Relaxed structures from a DFT study of the gas-phase oxidative addition Rh(EtCp) + NH3 → RhH(EtCp)(NH2)

They can include metastable forms and fragments. Learned potentials proposed many of the starting structures.

A free molecule (7 C, 12 H, 1 N and 1 Rh atoms, singlet), relaxed in ωB97X-D3(BJ):
21
pbc="F F F"
Rh 1.153 -0.19 -0.673
C -1.095 1.763 1.374
H -1.714 2.642 1.61
H -0.99 1.174 2.299
H -0.092 2.108 1.078
C -1.728 0.939 0.253
H -2.732 0.594 0.561
H -1.874 1.567 -0.639
C -0.922 -0.265 -0.148
C -0.772 -0.772 -1.476
H -1.165 -0.306 -2.379
C 0.078 -1.908 -1.417
H 0.419 -2.502 -2.263
C 0.34 -2.196 -0.019
H 0.957 -3.015 0.351
C -0.278 -1.208 0.755
H -0.236 -1.119 1.84
H 1.485 0.794 -1.846
N 2.741 0.485 0.083
H 3.325 1.193 -0.334
H 3.101 0.219 0.991

The reactants' complex (7 C, 12 H, 1 N and 1 Rh atoms, triplet), relaxed in ωB97X-D3(BJ):
21
pbc="F F F"
Rh 1.223 -0.17 -0.197
C -2.136 -0.597 -1.603
H -2.151 -1.673 -1.366
H -3.035 -0.374 -2.201
H -1.246 -0.409 -2.225
C -2.09 0.252 -0.334
H -2.108 1.322 -0.602
H -3.006 0.072 0.259
C -0.888 -0.002 0.538
C -0.342 -1.281 0.893
H -0.719 -2.251 0.57
C 0.724 -1.066 1.827
H 1.319 -1.843 2.307
C 0.838 0.336 2.051
H 1.552 0.821 2.716
C -0.15 0.99 1.257
H -0.341 2.064 1.22
N 2.925 0.822 -1.166
H 3.187 1.63 -0.613
H 3.733 0.212 -1.227
H 2.711 1.145 -2.104
